Relaxed surfaces of Hf3ZrC2 (R-3m)

Miller indices refer to the conventional cell with roughly a = 6.5 Å, c = 16.0 Å. A slab's termination, or an adsorbate's site, needn't be the most stable one. Unless it was free, the lattice is the bulk crystal's, which may come from another functional.

A (01-12) slab (12 C, 18 Hf and 6 Zr atoms), relaxed in r2SCAN+rVV10 with the first 12 atoms held:
36
Lattice="6.5405 0 0 0 6.5601 0 0 0 26.6933" pbc="T T F"
Hf 1.683 1.559 12.132
Hf 1.683 5.001 12.132
C 0.039 0 12.195
C 3.31 0 12.195
Hf 4.936 1.559 12.258
Hf 4.936 5.001 12.258
Zr 3.36 0 14.482
Hf 6.5 0 14.46
C 4.954 1.64 14.511
Zr 0.008 3.28 14.54
C 4.954 4.92 14.511
Hf 3.409 3.28 14.562
C 0.003 3.28 7.492
C 3.3 3.28 7.514
Hf 1.649 1.74 7.679
Hf 4.93 1.77 7.683
Hf 1.649 4.821 7.679
Hf 4.93 4.79 7.683
Hf 0.13 0 9.909
Zr 3.251 0 9.895
C 1.666 1.65 9.89
Zr 0.053 3.28 9.88
Hf 3.23 3.28 9.855
C 1.666 4.91 9.89
Hf 4.97 1.726 16.781
C 0.065 3.28 16.817
C 3.318 3.28 16.809
Hf 4.97 4.834 16.781
Hf 1.683 1.705 16.853
Hf 1.683 4.855 16.853
Hf 0.197 0 18.992
Zr 3.251 0 19.02
Hf 3.23 3.28 19.022
Zr 0.132 3.28 19.062
C 1.707 1.623 19.172
C 1.707 4.937 19.172

A (10-11) slab (8 C, 12 Hf and 4 Zr atoms), relaxed in r2SCAN+rVV10 with the first 12 atoms held:
24
Lattice="6.5405 0 0 -3.2506 5.6755 0 0 0 24.352" pbc="T T F"
C 0.02 1.884 10.177
C 3.29 1.884 10.177
C 1.665 4.722 10.177
Hf 4.933 0.932 11.413
Hf 1.647 1.034 11.486
Hf 3.211 3.733 11.486
Zr 0.07 3.75 11.498
C 1.665 2.826 12.854
Hf 0.119 1.92 14.221
Zr 3.259 1.902 14.209
Hf 1.683 4.618 14.221
Hf -1.604 4.721 14.294
C 4.905 0.948 7.765
Hf 3.36 0.037 8.846
Zr 6.498 0.025 8.794
Hf 4.927 2.742 8.846
Hf 1.65 2.835 8.943
C 1.664 0.93 15.534
C 0.043 3.767 15.522
C 3.309 3.769 15.534
Hf 1.681 2.817 16.755
Hf -1.595 2.936 16.82
Hf -0.051 5.601 16.82
Zr -3.149 5.616 16.872

A (0001) slab (8 C, 12 Hf and 4 Zr atoms), relaxed in r2SCAN+rVV10 with the first 12 atoms held:
24
Lattice="6.5601 0 0 -3.28 5.6812 0 0 0 24.2883" pbc="T T F"
Hf 1.721 0.993 10.08
Hf 4.839 0.993 10.08
Hf 3.28 3.694 10.08
Zr 0 3.787 10.073
C 3.28 1.894 11.456
Zr 0 0 12.839
Hf 3.28 0.093 12.832
Hf 1.721 2.794 12.832
Hf 4.839 2.794 12.832
C 1.64 0.947 14.122
C 4.92 0.947 14.122
C 3.28 3.787 14.122
Zr 3.28 1.894 7.501
Hf 0 2.006 7.52
Hf -1.543 4.678 7.52
Hf 1.543 4.678 7.52
C 3.28 0.005 8.79
C 1.645 2.838 8.79
C 4.915 2.838 8.79
Hf 0 1.804 15.428
Zr 3.28 1.894 15.423
Hf -1.718 4.779 15.428
Hf 1.718 4.779 15.428
C 0 0 16.508

A (10-11) slab (16 C, 24 Hf and 8 Zr atoms), relaxed in r2SCAN+rVV10:
48
Lattice="6.5405 0 0 -0.0393 11.351 0 0 0 25.7072" pbc="T T F"
C 4.89 6.635 7.78
Zr 0.067 0.043 8.833
Zr 3.299 5.695 8.797
Hf 3.165 0.051 8.893
Hf 1.623 2.692 8.885
Hf 6.427 5.714 8.86
Hf 4.86 8.423 8.862
Hf 4.894 2.826 8.962
Hf 1.596 8.505 8.956
C 3.26 1.882 10.2
C 6.522 1.883 10.182
C 4.871 4.729 10.172
C 3.231 7.555 10.174
C 6.498 7.563 10.19
C 1.587 10.388 10.175
Hf 1.606 0.924 11.428
Hf 4.902 1.031 11.495
Hf 3.324 3.733 11.497
Zr 6.481 3.748 11.508
Hf 4.854 6.606 11.451
Hf 1.603 6.697 11.501
Hf 0.036 9.417 11.494
Zr 3.179 9.43 11.508
C 4.879 2.83 12.857
C 1.583 8.498 12.85
Zr 3.283 1.898 14.199
Hf 6.426 1.912 14.213
Hf 4.859 4.631 14.206
Zr -0.019 7.58 14.2
Hf 3.138 7.595 14.21
Hf 1.56 10.298 14.212
Hf 1.608 4.722 14.256
Hf 4.856 10.405 14.279
C 4.875 0.941 15.533
C 3.23 3.773 15.534
C 6.504 3.765 15.517
C 1.59 6.6 15.535
C 3.202 9.446 15.507
C 6.48 9.445 15.525
Hf 1.567 8.502 16.745
Hf 4.866 2.823 16.751
Hf 1.601 2.905 16.845
Hf 0.035 5.614 16.847
Hf 4.839 8.636 16.823
Hf 3.297 11.277 16.814
Zr 3.163 5.633 16.91
Zr 6.395 11.286 16.874
C 1.572 4.694 17.927

A (0001) slab (16 C, 24 Hf and 8 Zr atoms), relaxed in r2SCAN+rVV10:
48
Lattice="6.5601 0 0 0 11.3624 0 0 0 25.6645" pbc="T T F"
C 0 11.355 7.801
Hf 1.558 0.902 8.875
Hf 5.002 0.902 8.875
Zr 0 3.79 8.881
Hf 3.28 3.924 8.891
Hf 1.738 6.571 8.897
Hf 4.822 6.571 8.897
Zr 3.28 9.481 8.877
Hf 0 9.555 8.878
C 0 1.895 10.174
C 1.631 4.736 10.17
C 4.929 4.736 10.17
C 3.28 7.592 10.161
C 1.64 10.412 10.177
C 4.92 10.412 10.177
Zr 0 0.003 11.505
Hf 1.568 2.891 11.459
Hf 4.992 2.891 11.459
Hf 0 5.589 11.459
Zr 3.28 5.687 11.462
Hf 1.721 8.564 11.461
Hf 4.84 8.564 11.461
Hf 3.28 11.279 11.466
C 0 3.785 12.832
C 3.28 9.472 12.832
Zr 3.28 1.891 14.16
Hf 0 1.977 14.199
Hf 1.559 4.692 14.204
Hf 5.001 4.692 14.204
Zr 0 7.569 14.203
Hf 3.28 7.667 14.206
Hf 1.712 10.366 14.205
Hf 4.848 10.366 14.205
C 3.28 -0.001 15.49
C 1.64 2.845 15.487
C 4.92 2.845 15.487
C 0 5.664 15.503
C 1.649 8.52 15.495
C 4.911 8.52 15.495
Hf 1.722 0.992 16.79
Hf 4.838 0.992 16.79
Hf 3.28 3.702 16.786
Zr 0 3.775 16.788
Hf 1.542 6.685 16.768
Hf 5.018 6.685 16.768
Hf 0 9.332 16.774
Zr 3.28 9.467 16.783
C 3.28 1.901 17.864

A (21-34) slab (24 C, 36 Hf and 12 Zr atoms), relaxed in r2SCAN+rVV10 with the first 30 atoms held:
72
Lattice="6.5405 0 0 0.0393 16.0608 0 0 0 28.2478" pbc="T T F"
Hf 6.5 6.649 12.193
Zr 3.36 6.662 12.211
C 0.059 10.694 12.234
C 3.329 10.694 12.234
Hf 0.158 14.738 12.276
Zr 3.298 14.726 12.258
Hf 4.973 9.384 13.082
Hf 1.683 1.221 13.176
C 4.954 5.339 13.18
Hf 1.686 9.456 13.185
C 1.704 13.369 13.18
Hf 4.936 1.294 13.278
Zr 0.11 12.013 14.103
Hf 3.25 12 14.085
C 0.079 16.045 14.126
C 3.349 16.045 14.126
Hf 3.409 4.029 14.168
Zr 6.549 4.016 14.15
Hf 1.722 14.735 14.974
C 4.954 2.659 15.072
Hf 4.973 6.572 15.067
C 1.704 10.69 15.072
Hf 4.976 14.807 15.077
Hf 1.686 6.645 15.17
Zr 3.36 1.303 15.994
Hf 6.5 1.29 15.977
C 0.059 5.335 16.018
C 3.329 5.335 16.018
Zr 3.298 9.367 16.042
Hf 0.158 9.379 16.06
Hf 1.642 1.288 7.726
Hf 4.92 1.316 7.789
Hf 0.138 4.032 8.526
Zr 3.205 4.034 8.472
C 3.336 16.013 8.481
C 6.573 15.998 8.456
C 1.66 2.678 9.441
Hf 1.673 6.571 9.406
Hf 4.964 14.835 9.423
Hf 4.937 6.649 9.504
Hf 1.682 14.834 9.471
C 0.034 5.35 10.348
C 3.306 5.353 10.333
Zr 0.046 1.336 10.388
Hf 3.226 1.327 10.366
Hf 3.429 9.402 10.402
Zr 6.511 9.41 10.353
Hf 1.681 4.052 11.21
Hf 4.93 4.109 11.29
C 4.957 8.024 11.282
Hf 4.968 11.936 11.287
C 1.704 16.054 11.312
Hf 1.691 12.023 11.393
Hf 4.969 4.022 16.863
Hf 1.724 11.967 16.949
Hf 4.975 12.048 16.938
C 4.956 0.024 17.008
Hf 1.688 4.084 16.993
C 1.701 8.016 17.002
Hf 3.48 14.679 17.789
Zr 6.556 14.713 17.822
Zr 0.119 6.63 17.942
Hf 3.258 6.637 17.89
C 0.079 10.702 17.878
C 3.354 10.705 17.902
C 1.712 5.421 18.608
Hf 1.722 9.432 18.753
C 5.002 13.449 18.796
Hf 4.981 9.512 18.871
Hf 6.532 12.068 19.63
Zr 3.465 12.085 19.713
C 5.021 10.896 20.45

A (21-34) slab (24 C, 36 Hf and 12 Zr atoms), relaxed in r2SCAN+rVV10 with the first 36 atoms held:
72
Lattice="6.5405 0 0 0.0393 16.0608 0 0 0 27.2781" pbc="T T F"
Hf 1.683 4.033 11.191
Hf 4.936 4.105 11.293
C 4.954 8.018 11.289
Hf 4.973 11.931 11.284
C 1.704 16.049 11.289
Hf 1.686 12.004 11.387
Hf 6.5 6.649 12.193
Zr 3.36 6.662 12.211
C 0.059 10.694 12.234
C 3.329 10.694 12.234
Hf 0.158 14.738 12.276
Zr 3.298 14.726 12.258
Hf 4.973 9.384 13.082
Hf 1.683 1.221 13.176
C 4.954 5.339 13.18
Hf 1.686 9.456 13.185
C 1.704 13.369 13.18
Hf 4.936 1.294 13.278
Zr 0.11 12.013 14.103
Hf 3.25 12 14.085
C 0.079 16.045 14.126
C 3.349 16.045 14.126
Hf 3.409 4.029 14.168
Zr 6.549 4.016 14.15
Hf 1.722 14.735 14.974
C 4.954 2.659 15.072
Hf 4.973 6.572 15.067
C 1.704 10.69 15.072
Hf 4.976 14.807 15.077
Hf 1.686 6.645 15.17
Zr 3.36 1.303 15.994
Hf 6.5 1.29 15.977
C 0.059 5.335 16.018
C 3.329 5.335 16.018
Zr 3.298 9.367 16.042
Hf 0.158 9.379 16.06
Hf 1.646 1.241 7.707
Hf 4.917 1.226 7.731
C 1.646 5.245 7.75
Zr 3.236 4.021 8.412
C 0.042 15.956 8.421
C 3.325 15.967 8.445
Hf 0.108 4.02 8.479
C 1.665 2.666 9.395
Hf 1.677 6.583 9.362
Hf 4.964 14.824 9.426
Hf 4.941 6.643 9.495
Hf 1.683 14.824 9.469
C 4.943 10.605 9.647
Hf 3.24 1.305 10.339
C 0.034 5.345 10.332
C 3.313 5.345 10.315
Zr 6.538 9.407 10.317
Zr 0.032 1.315 10.357
Hf 3.397 9.398 10.368
Hf 4.975 4.046 16.862
Hf 1.728 11.953 16.944
C 4.958 0.02 17.012
Hf 1.689 4.149 16.987
C 1.703 8.015 16.974
Hf 4.975 12.026 16.964
Hf 3.483 14.66 17.789
Zr 6.553 14.69 17.818
Zr 0.134 6.648 17.905
Hf 3.242 6.648 17.854
C 0.078 10.697 17.853
C 3.358 10.692 17.872
Hf 1.726 9.42 18.745
Hf 4.986 9.529 18.839
C 5.006 13.432 18.821
Hf 6.527 12.006 19.601
Zr 3.45 12.038 19.65
